Trigonal Mn3Cr2Fe3Co3Si5 from first principles

Mn3Cr2Fe3Co3Si5 was modelled from Mn3Fe8Si5 (Pm-3m; itself a constructed crystal) by replacing 62.5% of the Fe by Cr in an ordered pattern, then replacing 60% of the Cr by Co in an ordered pattern.

How was it computed?
We optimised the atoms and lattice with plane-wave r2SCAN in our DFT code, keeping the symmetry. For comparison we relaxed it with the machine-learned potential MACE-MPA-0.

Computing times, on virtual CPUs of a shared AMD EPYC server
Method | k-points | One run
r2SCAN (our DFT code) | 6×6×6 | 2.8 min on 2 CPUs
r2SCAN (VASP) | 6×6×6 | not given
OFR2 (VASP) | 6×6×6 | not given
r2SCAN (our DFT code, second run) | 6×6×6 | 1.7 min on 2 CPUs
MACE-MPA-0 | n/a | under 1 s on 1 CPU
PBEsol+DMFT (w2dynamics) | 6×6×6 | not given
One run is the wall time to compute the 16-atom cell from scratch, at fixed geometry with those k-points, plus any analysis of its bands, orbitals and charges, which differs between methods. DMFT's k-points and times are for primitive cells, which can have fewer atoms, and one run covers its bands and all the iterations of its loop.

r2SCAN tends to overstate a metal's moments. The formation energy's elemental references include antiferromagnetic fcc Mn. The spins were started parallel, and another order may lie lower.

Where are the atoms?
The crystal is trigonal (R3m). Its primitive cell in POSCAR format:
Mn3Cr2Fe3Co3Si5
1.0
3.9599 -2.2863 3.26
0 4.5726 3.26
-3.9599 -2.2863 3.26
Si Mn Cr Co Fe
5 3 2 3 3
Direct
0.9991 0.9991 0.9991
0.5001 0.5001 0.5001
0.5016 0.9995 0.9995
0.9995 0.5016 0.9995
0.9995 0.9995 0.5016
0.0017 0.4986 0.4986
0.4986 0.0017 0.4986
0.4986 0.4986 0.0017
0.2524 0.2524 0.2524
0.748 0.748 0.748
0.7583 0.2462 0.2462
0.2462 0.2462 0.7583
0.2462 0.7583 0.2462
0.2439 0.7532 0.7532
0.7532 0.7532 0.2439
0.7532 0.2439 0.7532

What does the calculation predict?
Formation energy (eV/atom): MACE-MPA-0 gives −0.373
Volume per atom (Å³): MACE-MPA-0 gives 10.86
Bulk modulus (GPa): MACE-MPA-0 gives 177

The hybrid HSE06 in our DFT code has no result, as its electronic state failed the program's own checks. Dynamical mean-field theory (PBEsol+DMFT in w2dynamics; U = 7.3 eV and J = 0.88 eV on Co d; U = 4.5 eV and J = 0.7 eV on Cr d; U = 6.6 eV and J = 0.82 eV on Fe d; U = 6 eV and J = 0.76 eV on Mn d) describes the paramagnet at 600 K. Such results depend on U and J. The paramagnet is a bad metal, in which d electrons of Mn scatter too strongly to form quasiparticles, so it has no mass enhancement. It has unscreened d moments of up to 2.7 μB.

What is known of its stability?
At 0 K, MACE-MPA-0 finds no imaginary vibration at the zone centre. Its r2SCAN energy of mixing from Mn3Cr5Fe3Si5 and Mn3Fe3Co5Si5 in the R3m structure is +8 meV/atom.